Relaxed point defects in Lu2W3O12 (Pbcn)

Each is one defect in a periodic cell, named by the atoms that it adds and removes. Nearby atoms may have rearranged, and its site needn't be the most stable one. Unless it was free, the lattice is the bulk crystal's, which may come from another functional.

Re in place of one W atom (Lu8O48ReW11, charge -1, atomic moments summing to 1.9 μB), relaxed in r2SCAN:
68
Lattice="0 9.9134 0 0 0 10.0153 13.8334 0 0" pbc="T T T"
O 10.536 3.165 0.141
O 10.172 8.135 0.161
Lu 1.626 2.498 0.349
Lu 5.256 7.425 0.345
O 13.375 3.204 0.664
O 7.327 8.156 0.723
O 8.847 0.707 0.89
O 11.831 5.653 0.922
W 11.814 3.888 1.153
W 8.896 8.865 1.163
O 7.785 3.685 1.319
O 12.938 8.571 1.359
O 1.124 0.737 1.596
O 5.75 5.739 1.671
O 2.27 3.568 2.043
O 4.595 8.539 2.116
W 6.953 4.721 2.5
W 13.799 9.643 2.491
O 11.499 3.537 2.865
O 9.219 8.563 2.887
O 12.602 0.755 3.312
O 8.151 5.769 3.301
O 6.137 3.71 3.7
O 0.845 8.662 3.681
Re 1.99 3.918 3.823
W 4.926 8.87 3.838
O 5.037 0.712 4.073
O 1.9 5.721 4.128
O 0.395 3.14 4.289
O 6.479 8.124 4.29
Lu 12.267 2.485 4.66
Lu 8.552 7.455 4.671
O 3.343 3.203 4.829
O 3.638 8.198 4.858
O 10.199 1.808 5.158
O 10.542 6.747 5.182
Lu 5.24 2.516 5.323
Lu 1.627 7.425 5.315
O 7.359 1.816 5.694
O 13.378 6.77 5.769
O 11.894 4.274 5.9
O 8.845 9.243 5.888
W 8.913 1.094 6.148
W 11.825 6.024 6.188
O 12.911 1.242 6.348
O 7.763 6.254 6.326
O 5.737 4.191 6.7
O 1.168 9.151 6.679
O 4.64 1.355 7.106
O 2.299 6.397 7.157
W 13.806 0.247 7.518
W 6.917 5.235 7.514
O 9.217 1.41 7.879
O 11.488 6.308 7.916
O 8.104 4.211 8.356
O 12.645 9.108 8.375
O 0.813 1.293 8.677
O 6.064 6.263 8.688
W 4.919 1.037 8.831
W 1.982 6.003 8.858
O 1.954 4.236 9.039
O 4.975 9.189 9.092
O 6.471 1.765 9.316
O 0.403 6.674 9.333
Lu 8.535 2.488 9.662
Lu 12.185 7.414 9.689
O 3.615 1.746 9.803
O 3.263 6.711 9.878

Re in place of one W atom (Lu8O48ReW11, atomic moments summing to 0.9 μB), relaxed in r2SCAN:
68
Lattice="0 9.9134 0 0 0 10.0153 13.8334 0 0" pbc="T T T"
O 10.207 8.136 0.135
O 10.514 3.215 0.183
Lu 1.626 2.496 0.317
Lu 5.292 7.448 0.338
O 13.376 3.207 0.519
O 7.363 8.154 0.697
O 8.887 0.7 0.911
O 11.892 5.674 0.916
W 11.86 3.907 1.117
W 8.933 8.851 1.151
O 13.001 8.613 1.315
O 7.731 3.66 1.355
O 1.122 0.828 1.665
O 5.724 5.746 1.673
O 2.107 3.671 2.113
O 4.645 8.576 2.116
W 6.885 4.699 2.521
W 0.004 9.637 2.5
O 11.669 3.523 2.846
O 9.25 8.509 2.869
O 12.622 0.668 3.394
O 8.068 5.723 3.368
O 0.928 8.611 3.62
O 6.003 3.691 3.69
W 4.949 8.896 3.84
Re 1.987 3.88 3.882
O 4.931 0.741 4.112
O 2.065 5.65 4.089
O 0.523 2.954 4.307
O 6.534 8.227 4.292
Lu 12.222 2.427 4.666
Lu 8.573 7.438 4.673
O 3.689 8.129 4.832
O 3.231 3.252 4.997
O 10.185 1.819 5.18
O 10.574 6.708 5.158
Lu 1.676 7.44 5.308
Lu 5.258 2.504 5.374
O 7.325 1.749 5.703
O 13.435 6.737 5.655
O 11.97 4.252 5.856
O 8.901 9.226 5.908
W 11.887 6.007 6.133
W 8.904 1.072 6.167
O 12.968 1.29 6.373
O 7.796 6.267 6.354
O 1.19 9.148 6.612
O 5.762 4.205 6.679
O 2.313 6.366 7.119
O 4.583 1.416 7.166
W 0.035 0.256 7.501
W 6.936 5.24 7.524
O 9.195 1.403 7.891
O 11.592 6.321 7.861
O 8.102 4.203 8.376
O 12.704 9.13 8.356
O 0.927 1.263 8.662
O 6.071 6.262 8.69
W 2.019 6.018 8.84
W 4.906 1.066 8.881
O 2.019 4.255 9.084
O 4.964 9.217 9.102
O 6.476 1.767 9.328
O 0.442 6.688 9.309
Lu 8.531 2.484 9.697
Lu 12.217 7.431 9.664
O 3.287 6.761 9.843
O 3.644 1.768 9.922

Re in place of one W atom (Lu16O96ReW23, charge +1), loosely relaxed in r2SCAN:
136
Lattice="0 9.9134 10.0153 0 9.9134 -10.0153 -13.8334 9.9134 0" pbc="T T T"
O -6.056 13.593 -8.689
O -8.099 15.64 -8.326
O -9.21 18.455 -7.89
W -6.907 14.607 -7.503
W -13.789 19.61 -7.515
O -2.263 13.549 -7.073
O -1.154 10.725 -6.688
O -5.72 15.645 -6.678
O -7.74 13.576 -6.317
O -12.967 18.572 -6.333
W -8.895 18.784 -6.172
O -11.905 15.582 -5.911
O -13.346 23.03 -5.753
O -7.318 18.101 -5.719
Lu -1.746 12.339 -5.318
Lu -5.265 17.33 -5.333
O -10.565 13.105 -5.177
O -10.17 18.048 -5.175
O -3.691 11.645 -4.819
O -3.248 16.606 -4.84
Lu -8.57 12.397 -4.667
Lu -12.183 17.359 -4.668
O -0.417 6.75 -4.28
O -6.533 11.629 -4.227
O -1.864 14.146 -4.109
O -4.923 19.093 -4.061
O -5.022 9.166 -4.048
W -1.945 15.908 -3.854
W -1.974 6.015 -3.837
W -4.969 10.921 -3.792
O -0.787 11.225 -3.714
O -6.073 16.134 -3.688
O -8.107 14.082 -3.322
O -12.616 19.064 -3.33
O -9.238 11.282 -2.877
O -11.517 16.257 -2.877
O -9.229 21.213 -2.9
W -6.917 15.116 -2.5
W -13.809 20.098 -2.514
O -2.29 6.322 -2.112
O -4.636 11.245 -2.078
O -2.24 16.239 -2.133
O -1.18 9.157 -1.702
O -5.727 14.083 -1.675
O -13.057 11.217 -1.301
O -7.763 16.143 -1.32
O -12.962 21.108 -1.325
W -8.905 10.972 -1.158
W -11.836 15.959 -1.152
W -8.886 20.905 -1.177
W -11.831 25.835 -1.197
O -8.844 9.216 -0.888
O -8.831 19.149 -0.91
O -11.899 24.082 -0.915
O -11.878 14.201 -0.845
O -7.312 21.612 -0.754
O -13.388 26.572 -0.762
O -7.342 11.69 -0.723
O -13.403 16.669 -0.719
Lu -1.643 7.469 -0.348
Lu -5.282 12.405 -0.311
Lu -1.62 17.356 -0.328
Lu -5.247 22.319 -0.321
O -10.158 21.628 -0.167
O -10.546 26.557 -0.203
O -10.19 11.697 -0.15
O -10.566 16.695 -0.149
O -3.23 3.186 0.219
O -3.64 8.158 0.182
O -3.266 13.108 0.153
O -3.615 18.061 0.201
Lu -8.542 7.423 0.344
Lu -12.202 12.371 0.28
Lu -8.536 17.365 0.321
Lu -12.176 22.303 0.338
O -6.486 8.143 0.743
O -0.416 13.089 0.724
O -6.471 18.052 0.742
O -0.369 3.241 0.804
O -1.918 5.687 0.92
O -4.989 10.626 0.932
O -1.906 15.576 0.9
O -4.975 20.534 0.922
W -1.957 3.936 1.211
W -4.925 8.867 1.189
W -1.978 13.815 1.157
W -4.911 18.776 1.191
O -0.821 8.652 1.303
O -6.115 13.591 1.332
O -0.77 18.612 1.274
O -12.582 10.762 1.735
O -8.142 15.655 1.674
O -12.61 20.601 1.677
O -9.207 18.471 2.106
O -11.517 23.431 2.108
O -11.472 13.519 2.174
W -6.962 14.618 2.506
W -13.8 19.565 2.495
O -4.604 8.546 2.91
O -2.314 13.496 2.876
O -4.601 18.463 2.916
O -1.148 10.682 3.335
O -5.768 15.639 3.336
O -7.837 13.601 3.683
O -12.952 18.517 3.662
W -8.898 18.763 3.832
W -11.842 23.739 3.83
Re -11.815 13.813 3.853
O -8.884 10.637 4.102
O -11.869 15.53 4.112
O -8.867 20.516 4.123
O -7.329 18.058 4.269
O -13.403 23.012 4.267
Lu -1.629 12.398 4.644
Lu -5.277 17.322 4.677
O -10.581 13.105 4.85
O -10.177 18 4.819
O -3.61 11.654 5.193
O -3.268 16.641 5.185
Lu -8.445 12.358 5.367
Lu -12.187 17.436 5.391
O -0.386 6.71 5.683
O -6.452 11.648 5.758
O -1.906 14.173 5.9
W -4.875 10.936 6.209
O -0.868 11.19 6.322
O -6.081 16.132 6.329
O -8.117 14.084 6.687
O -12.638 19.085 6.7
O -11.516 16.214 7.084
W -0.034 10.182 7.51
W -6.919 15.113 7.517
O -4.552 11.273 7.924
O -1.22 9.133 8.304
O -5.723 14.078 8.332
O -7.754 16.139 8.703

Re in place of one W atom (Lu8O48ReW11, charge +1), loosely relaxed in HSE06:
68
Lattice="0 9.9134 0 0 0 10.0153 13.8334 0 0" pbc="T T T"
O 10.578 3.199 0.177
O 10.197 8.162 0.181
Lu 1.623 2.451 0.27
Lu 5.298 7.438 0.321
O 13.43 3.226 0.738
O 7.359 8.151 0.714
O 8.856 0.705 0.926
O 11.902 5.674 0.891
W 11.856 3.925 1.162
W 8.91 8.865 1.177
O 7.734 3.654 1.347
O 13.018 8.694 1.287
O 1.214 0.821 1.701
O 5.71 5.711 1.662
O 4.635 8.536 2.128
O 2.321 3.598 2.188
W 6.87 4.672 2.506
W 0.032 9.67 2.491
O 11.556 3.606 2.884
O 9.214 8.529 2.892
O 12.7 0.782 3.349
O 8.044 5.692 3.352
O 0.877 8.614 3.638
O 5.992 3.653 3.668
W 4.921 8.85 3.845
Re 1.995 3.894 3.854
O 4.894 0.689 4.132
O 1.954 5.597 4.107
O 0.476 3.21 4.276
O 6.496 8.192 4.302
Lu 12.081 2.442 4.66
Lu 8.552 7.395 4.667
O 3.224 3.193 4.835
O 3.653 8.061 4.81
O 10.154 1.703 5.184
O 10.574 6.689 5.156
Lu 5.354 2.437 5.37
Lu 1.633 7.516 5.381
O 13.425 6.704 5.643
O 7.334 1.671 5.761
O 11.942 4.241 5.886
O 8.875 9.144 5.976
W 11.873 5.998 6.136
W 8.902 0.979 6.217
O 12.983 1.319 6.309
O 7.768 6.213 6.338
O 5.733 4.174 6.666
O 1.172 9.189 6.663
O 4.57 1.401 7.148
O 2.283 6.325 7.114
W 13.806 0.293 7.488
W 6.911 5.205 7.509
O 9.225 1.338 7.916
O 11.591 6.342 7.85
O 8.086 4.172 8.342
O 12.629 9.175 8.303
O 0.821 1.311 8.663
O 6.06 6.231 8.673
W 1.991 6.04 8.847
W 4.916 1.073 8.859
O 4.96 9.237 9.116
O 1.951 4.293 9.161
O 6.485 1.766 9.278
O 0.441 6.76 9.291
Lu 8.555 2.487 9.699
Lu 12.187 7.463 9.665
O 3.266 6.774 9.827
O 3.653 1.799 9.88

One interstitial F atom (FLu8O48W12, charge -1), loosely relaxed in r2SCAN:
69
Lattice="0 9.9134 0 0 0 10.0153 13.8334 0 0" pbc="T T T"
O 7.738 7.569 0.064
O 10.543 3.173 0.152
Lu 1.663 2.564 0.344
Lu 5.518 7.564 0.418
O 10.346 8.273 0.367
O 8.697 0.559 0.61
O 13.394 3.193 0.686
O 11.905 5.662 0.861
W 8.739 8.717 1.018
W 11.83 3.908 1.135
O 7.825 3.584 1.374
O 13.098 8.684 1.39
F 6.652 9.116 1.618
O 1.248 0.877 1.713
O 5.91 5.773 1.673
O 2.273 3.678 2.15
O 4.307 8.26 2.216
W 6.971 4.637 2.526
W 0.083 9.739 2.555
O 8.959 8.349 2.766
O 11.533 3.611 2.866
O 12.708 0.84 3.383
O 8.157 5.548 3.491
O 5.968 3.638 3.603
O 0.939 8.741 3.747
W 4.865 8.8 3.812
W 1.977 3.968 3.88
O 4.952 0.669 3.974
O 1.974 5.72 4.193
O 0.398 3.285 4.327
O 6.395 8.027 4.303
Lu 12.172 2.543 4.677
Lu 8.47 7.402 4.659
O 3.236 3.18 4.853
O 10.164 1.803 5.045
O 3.644 8.244 4.985
O 10.521 6.782 5.23
Lu 5.252 2.429 5.264
Lu 1.658 7.516 5.418
O 7.316 1.736 5.606
O 13.392 6.784 5.672
O 8.878 9.227 5.843
O 11.872 4.315 5.942
W 8.897 1.077 6.068
W 11.842 6.082 6.19
O 12.902 1.357 6.37
O 7.676 6.304 6.401
O 5.745 4.13 6.604
O 1.127 9.231 6.711
O 4.572 1.334 7.052
O 2.315 6.46 7.214
W 13.792 0.362 7.548
W 6.813 5.228 7.529
O 9.208 1.477 7.771
O 11.618 6.433 7.921
O 8.016 4.248 8.409
O 12.641 9.248 8.429
O 0.832 1.415 8.681
O 5.819 6.173 8.652
W 4.908 1.085 8.785
W 2.087 6.16 8.96
O 5.06 9.259 9.092
O 6.427 1.904 9.189
O 2.033 4.394 9.235
O 0.527 6.876 9.439
Lu 8.521 2.463 9.64
O 3.596 1.768 9.783
Lu 12.24 7.521 9.753
O 3.401 6.884 9.889

One interstitial F atom (FLu8O48W12, charge +1), relaxed in r2SCAN:
69
Lattice="0 9.9134 0 0 0 10.0153 13.8334 0 0" pbc="T T T"
O 10.532 3.249 0.15
Lu 1.602 2.514 0.234
O 10.176 8.141 0.189
Lu 5.226 7.413 0.338
O 7.305 8.112 0.645
O 13.386 3.194 0.705
O 11.958 5.717 0.802
O 8.789 0.686 0.875
W 11.84 3.97 1.121
W 8.847 8.841 1.146
O 13.067 8.827 1.144
O 7.704 3.557 1.478
O 5.672 5.636 1.543
O 1.309 0.902 1.721
O 2.333 3.729 2.034
O 4.6 8.433 2.186
W 0.068 9.742 2.419
W 6.775 4.652 2.525
O 11.526 3.682 2.852
O 9.102 8.519 2.878
O 12.728 0.856 3.273
O 7.899 5.725 3.385
O 0.846 8.632 3.574
O 5.779 3.728 3.691
W 2.036 3.979 3.736
W 4.883 8.901 3.875
O 4.878 0.771 4.009
O 2.108 5.693 4.043
O 0.432 3.415 4.113
O 6.445 8.237 4.392
Lu 12.192 2.526 4.605
Lu 8.48 7.418 4.686
F 3.266 3.087 4.859
O 3.596 8.213 4.891
O 10.527 6.76 5.103
O 10.377 1.581 5.232
Lu 1.592 7.51 5.3
O 7.532 1.862 5.446
Lu 5.458 2.381 5.364
O 13.399 6.693 5.583
O 11.839 4.273 5.863
O 8.788 9.191 5.973
W 8.953 1.036 6.145
W 11.821 6.04 6.09
O 13.179 1.444 6.233
O 7.75 6.162 6.333
O 1.143 9.14 6.643
O 5.741 4.07 6.737
O 5.275 0.657 6.889
O 2.293 6.338 7.028
O 4.074 1.575 7.075
W 13.82 0.312 7.444
W 6.851 5.222 7.542
O 11.554 6.41 7.808
O 9.091 1.469 7.864
O 12.522 9.256 8.18
O 8.002 4.293 8.525
O 5.924 6.327 8.578
O 0.851 1.225 8.702
W 4.896 1.099 8.826
W 1.942 6.074 8.757
O 1.8 4.322 9.047
O 0.414 6.879 9.163
O 6.42 1.84 9.302
O 4.832 9.345 9.379
Lu 12.178 7.548 9.592
Lu 8.523 2.522 9.734
O 3.642 1.944 9.768
O 3.229 6.741 9.785

One interstitial F atom (FLu8O48W12, atomic moments summing to 0.9 μB), loosely relaxed in r2SCAN:
69
Lattice="0 9.9134 0 0 0 10.0153 13.8334 0 0" pbc="T T T"
O 10.568 3.194 0.129
O 7.685 7.766 0.081
Lu 1.652 2.524 0.342
O 10.257 8.251 0.276
Lu 5.342 7.502 0.378
O 13.413 3.244 0.694
O 8.865 0.71 0.826
O 11.859 5.688 0.895
W 11.836 3.926 1.143
W 8.836 8.883 1.126
O 7.826 3.647 1.362
O 12.992 8.662 1.374
F 6.764 9.038 1.517
O 1.19 0.822 1.668
O 5.907 5.814 1.669
O 2.287 3.636 2.136
O 4.336 8.337 2.192
W 6.975 4.682 2.529
W 0.027 9.7 2.528
O 9.097 8.492 2.832
O 11.525 3.588 2.862
O 12.681 0.817 3.371
O 8.173 5.621 3.451
O 6.007 3.675 3.627
O 0.897 8.695 3.706
W 4.86 8.802 3.827
W 1.984 3.947 3.862
O 4.984 0.663 4
O 1.98 5.702 4.156
O 6.42 8.041 4.233
O 0.405 3.268 4.312
Lu 12.184 2.523 4.676
Lu 8.486 7.42 4.691
O 3.25 3.171 4.842
O 3.644 8.211 4.982
O 10.181 1.786 5.124
O 10.512 6.775 5.223
Lu 5.258 2.441 5.274
Lu 1.632 7.49 5.383
O 7.333 1.779 5.648
O 13.382 6.763 5.69
O 11.858 4.3 5.926
O 8.829 9.23 5.879
W 8.891 1.077 6.124
W 11.826 6.06 6.186
O 12.941 1.332 6.352
O 7.654 6.324 6.389
O 5.729 4.144 6.617
O 1.143 9.191 6.707
O 4.62 1.356 7.085
O 2.288 6.409 7.18
W 13.805 0.326 7.536
W 6.813 5.232 7.516
O 9.189 1.427 7.845
O 11.57 6.393 7.918
O 8.042 4.266 8.374
O 12.635 9.214 8.404
O 0.836 1.371 8.683
O 5.858 6.175 8.679
W 4.936 1.086 8.815
W 2.037 6.093 8.912
O 5.056 9.249 9.112
O 2 4.335 9.176
O 6.474 1.861 9.253
O 0.476 6.798 9.397
Lu 8.549 2.537 9.636
Lu 12.245 7.482 9.712
O 3.626 1.774 9.803
O 3.338 6.827 9.873

One interstitial F atom (FLu8O48W12, charge +2, atomic moments summing to 0.9 μB), loosely relaxed in r2SCAN:
69
Lattice="0 9.9134 0 0 0 10.0153 13.8334 0 0" pbc="T T T"
O 10.572 3.309 0.167
O 10.179 8.164 0.206
Lu 1.545 2.553 0.279
Lu 5.254 7.384 0.282
O 7.302 8.14 0.597
O 13.407 3.285 0.79
O 8.788 0.71 0.866
O 11.94 5.782 0.899
W 8.839 8.863 1.14
W 11.842 4.035 1.187
O 13.068 8.827 1.168
O 7.798 3.58 1.386
O 5.747 5.616 1.419
O 1.306 0.908 1.712
O 2.317 3.72 2.077
O 4.624 8.355 2.168
W 6.885 4.691 2.41
W 0.062 9.761 2.431
O 11.504 3.72 2.907
O 9.058 8.545 2.88
O 8.01 5.777 3.234
O 12.72 0.885 3.272
O 5.896 3.773 3.601
O 0.85 8.674 3.6
W 1.996 4.006 3.766
W 4.87 8.844 3.857
O 4.839 0.725 4.022
O 2.001 5.728 4.012
O 0.423 3.38 4.166
O 6.431 8.217 4.409
Lu 12.164 2.523 4.627
Lu 8.489 7.396 4.666
F 3.297 3.176 4.877
O 3.599 8.147 4.883
Lu 5.485 2.447 5.146
O 10.307 1.572 5.192
O 10.487 6.719 5.167
Lu 1.543 7.525 5.311
O 7.436 1.748 5.554
O 13.366 6.706 5.615
O 11.84 4.254 5.916
O 8.805 9.132 5.999
W 11.805 6.022 6.139
W 8.948 0.974 6.158
O 7.626 6.015 6.181
O 13.132 1.431 6.261
O 1.168 9.18 6.656
O 5.641 3.923 6.755
O 5.213 0.692 6.905
O 2.259 6.318 7.008
O 4.129 1.556 7.069
W 13.829 0.333 7.468
W 6.79 5.129 7.467
O 9.152 1.403 7.867
O 11.546 6.394 7.856
O 12.555 9.267 8.222
O 7.984 4.236 8.431
O 5.918 6.29 8.491
O 0.886 1.279 8.694
W 1.946 6.067 8.745
W 4.893 1.161 8.96
O 1.864 4.313 9.057
O 0.41 6.837 9.181
O 6.448 1.846 9.342
O 4.83 9.402 9.441
Lu 12.185 7.554 9.62
Lu 8.641 2.522 9.691
O 3.25 6.781 9.725
O 3.68 2.014 9.896

One interstitial Ag atom (AgLu8O48W12, net moment 1 μB), relaxed in r2SCAN with the lattice free:
69
Lattice="0 9.9226 0 -0.0335 0 10.0114 13.8128 9.9226 9.9668" pbc="T T T"
O 1.177 10.681 1.663
O 2.272 3.555 2.123
W -0.007 9.655 2.497
O 0.841 8.637 3.674
W 1.947 3.885 3.835
W 4.91 8.815 3.848
O 1.836 5.637 4.081
O 4.772 10.559 4.218
O 0.408 3.136 4.289
O 3.636 8.001 4.778
O 3.245 3.222 4.85
Lu 1.605 7.422 5.324
Lu 5.224 12.397 5.331
O 7.3 11.662 5.588
O 7.808 6.248 6.351
O 5.765 4.197 6.587
O 1.15 9.125 6.658
O 2.249 6.309 7.113
O 4.651 11.352 7.177
W -0.023 0.231 7.502
W 6.9 5.23 7.48
O 9.148 11.352 7.783
O 8.034 14.12 8.374
O 5.991 6.248 8.609
O 0.841 1.251 8.67
W 1.963 6 8.837
W 4.928 10.989 8.892
O 1.898 4.248 9.119
O 4.936 9.231 9.124
O 0.415 6.728 9.297
O 6.499 11.662 9.372
Lu 8.576 12.397 9.629
Lu 12.194 17.345 9.636
O 3.26 6.718 9.813
O 3.641 11.717 9.874
O 10.555 13.145 10.11
O 10.164 8.001 10.182
Lu 1.612 2.449 10.336
Lu 5.263 7.42 10.313
O 7.343 8.125 10.582
O 9.027 10.559 10.742
O 13.391 13.058 10.671
O 11.963 15.56 10.879
W 8.89 8.815 11.112
W 11.853 13.808 11.125
O 12.958 18.559 11.286
O 7.799 13.513 11.376
O 5.765 5.673 11.582
O 4.602 8.462 12.137
Ag 6.883 10.911 12.486
W 6.883 14.56 12.486
O 9.164 8.462 12.834
O 11.527 13.478 12.838
O 12.622 10.681 13.297
O 8.001 15.595 13.39
O 5.967 13.513 13.596
O 6.423 8.125 14.39
Lu 12.154 12.371 14.635
Lu 8.503 7.42 14.658
O 10.124 11.717 15.098
O 10.506 16.641 15.159
O 13.351 16.65 15.674
O 8.83 9.231 15.848
O 11.868 14.171 15.852
W 8.837 10.989 16.08
W 11.803 15.922 16.134
O 12.925 11.173 16.302
O 11.517 16.231 17.859
O 12.616 9.125 18.314

One interstitial B atom (BLu8O48W12, net moment 1 μB), relaxed in r2SCAN with the lattice free:
69
Lattice="0.1204 9.8969 0.0078 -0.0059 0.0054 10.1304 13.978 10.072 10.1264" pbc="T T T"
O 1.291 10.561 1.673
O 2.219 3.485 2.163
O 0.988 8.547 3.699
W 2.016 3.898 3.877
O 2.039 5.664 4.069
O 0.47 3.245 4.451
O 5.366 10.66 4.545
W 5.011 8.921 4.58
O 6.523 7.961 4.747
O 3.344 3.192 4.82
Lu 1.643 7.357 5.414
O 3.674 8.111 5.437
Lu 5.527 12.67 5.376
O 7.611 12.042 5.788
O 8.234 6.152 6.327
O 5.855 4.503 6.615
O 1.111 8.997 6.793
O 2.092 6.051 7.124
O 4.873 11.686 7.254
W 7.161 5.342 7.471
O 9.347 11.373 7.984
O 8.244 14.091 8.421
O 6.429 6.535 8.557
O 0.907 1.191 8.784
W 2.002 5.924 8.887
O 5.173 9.336 8.908
W 5.112 11.112 8.913
O 1.86 4.212 9.322
O 0.568 6.808 9.46
O 6.652 11.74 9.52
O 3.496 6.594 9.577
Lu 8.721 12.474 9.81
Lu 12.43 17.48 9.824
O 3.792 11.681 9.959
Lu 5.39 7.527 10.14
O 10.237 8.117 10.349
O 10.687 13.223 10.376
Lu 1.637 2.372 10.477
O 7.346 8.36 10.811
O 13.528 13.071 10.834
O 9.06 10.682 10.997
O 12.196 15.629 10.986
W 8.961 8.937 11.279
W 12.037 13.891 11.318
O 7.913 13.735 11.434
O 4.056 8.687 11.511
O 13.144 18.663 11.545
O 5.828 5.959 11.642
W 7.064 14.807 12.562
B 4.243 8.825 12.723
W 14.084 19.654 12.681
O 9.193 8.655 13.015
O 11.778 13.618 13.055
O 8.133 5.919 13.396
O 12.88 10.839 13.57
O 6.162 13.821 13.738
Lu 8.637 7.566 14.827
Lu 12.394 12.547 14.897
O 10.425 11.782 15.425
O 10.798 16.908 15.367
O 13.586 16.695 15.825
O 8.85 9.424 16.011
O 11.958 14.335 16.09
W 9.065 11.15 16.373
W 12.017 16.09 16.36
O 13.122 11.375 16.611
W 13.913 10.3 17.78
O 11.816 16.457 18.091
O 12.697 9.362 18.675

One interstitial N atom (Lu8NO48W12, net moment 1 μB), relaxed in r2SCAN with the lattice free:
69
Lattice="0.0029 9.9108 0.0463 -0.0226 0.0459 10.0284 13.7901 9.9605 10.0434" pbc="T T T"
O 1.023 0.762 1.485
O 2.343 3.456 2.126
O 0.866 8.756 3.7
W 1.975 3.832 3.816
W 4.922 8.863 3.81
O 1.853 5.597 4.001
O 4.865 10.608 4.124
O 0.433 3.083 4.26
O 3.662 8.034 4.753
O 3.259 3.209 4.866
Lu 1.64 7.38 5.204
Lu 5.268 12.387 5.347
O 7.301 11.606 5.699
O 7.717 6.307 6.347
O 5.767 4.181 6.615
N 1.261 9.168 6.692
O 2.168 6.376 7.083
O 4.602 11.312 7.14
W 6.893 5.235 7.493
O 9.082 11.281 7.942
O 1.64 9.15 7.987
O 8.107 14.14 8.359
O 0.575 1.716 8.584
O 5.998 6.206 8.68
W 1.933 6.143 8.833
W 4.879 11.031 8.87
O 5.087 9.291 9.143
O 1.977 4.406 9.177
O 0.349 6.756 9.341
O 6.364 11.872 9.352
Lu 8.483 12.442 9.722
Lu 12.112 17.383 9.73
O 3.221 6.916 9.779
O 3.501 11.648 9.807
O 10.135 8.259 10.142
Lu 1.562 2.578 10.309
Lu 5.25 7.459 10.322
O 10.524 13.027 10.263
O 7.33 8.07 10.747
O 13.366 13.291 10.845
O 8.662 10.633 10.941
O 11.665 15.615 10.927
W 8.84 8.883 11.181
W 11.743 13.87 11.247
O 7.754 13.701 11.361
O 12.872 18.495 11.465
O 5.639 5.761 11.683
O 4.646 8.608 12.109
W 6.85 14.662 12.548
W 13.718 19.626 12.535
O 9.2 8.553 12.889
O 11.451 13.575 12.973
O 12.529 10.762 13.296
O 7.979 15.708 13.431
O 6.02 13.585 13.686
O 6.487 8.283 14.307
Lu 8.517 7.489 14.693
Lu 12.14 12.417 14.721
O 10.493 16.61 15.213
O 10.129 11.809 15.301
O 13.337 16.77 15.687
O 8.892 9.262 15.932
O 11.972 14.229 15.965
W 8.849 11.01 16.235
W 11.83 15.985 16.196
O 12.89 11.108 16.297
W 13.735 10.328 17.658
O 11.538 16.356 17.908
O 12.561 9.307 18.493

One interstitial Mg atom (Lu8MgO48W12), relaxed in r2SCAN with the lattice free:
69
Lattice="-0.006 9.7618 0.1402 -0.0033 0.1399 9.9317 13.5454 9.8913 10.0662" pbc="T T T"
O 0.968 0.853 1.9
O 2.235 3.659 2.095
W 1.889 3.96 3.802
O 0.497 8.452 3.859
W 4.818 8.816 3.853
O 1.933 5.696 4.135
O 4.975 10.568 4.12
O 0.256 3.33 4.169
O 3.104 3.15 4.801
O 3.454 8.227 4.826
Lu 1.585 7.413 5.466
Lu 5.125 12.297 5.5
O 7.095 11.461 6.04
O 7.84 6.084 6.236
O 5.62 4.252 6.635
O 1.106 9.181 6.697
O 2.293 6.459 7.273
O 4.376 11.268 7.275
W 6.892 5.198 7.455
O 9.23 11.153 7.923
O 7.926 13.833 8.475
O 6.119 6.324 8.6
O 0.748 1.288 8.745
W 1.913 6.064 8.964
W 4.769 10.879 8.965
O 1.803 4.293 9.095
O 4.864 9.12 9.114
O 0.352 6.785 9.413
O 6.339 11.565 9.399
O 9.791 8.3 9.809
Lu 8.461 12.032 9.813
O 10.362 13.214 9.934
Lu 11.726 17.186 9.866
O 3.217 6.668 9.998
O 3.509 11.524 10.05
Lu 1.553 2.545 10.341
Lu 5.318 7.377 10.349
O 13.044 13.048 10.879
O 7.227 8.081 11.065
W 8.773 8.995 11.11
O 9.59 10.776 11.155
W 11.436 13.691 11.229
O 11.523 15.467 11.241
O 5.772 5.571 11.529
O 12.53 18.478 11.478
O 7.85 13.284 11.55
O 4.522 8.573 12.081
W 6.986 14.442 12.589
O 10.883 13.008 12.822
W 13.275 19.421 12.764
Mg 9.971 10.904 13.033
O 8.888 9.231 13.064
O 8.139 15.58 13.327
O 11.99 10.62 13.455
O 6.138 13.547 13.86
O 6.277 8.114 14.321
Lu 8.397 7.607 14.452
Lu 11.857 12.515 14.798
O 9.836 11.529 14.961
O 10.469 16.96 15.237
O 11.249 14.237 15.859
O 13.169 16.387 16.001
O 8.55 9.152 16.066
W 8.681 10.893 16.23
W 11.48 15.957 16.289
O 12.628 11.371 16.419
W 13.476 10.264 17.532
O 11.136 16.188 18.01
O 12.299 9.161 18.236
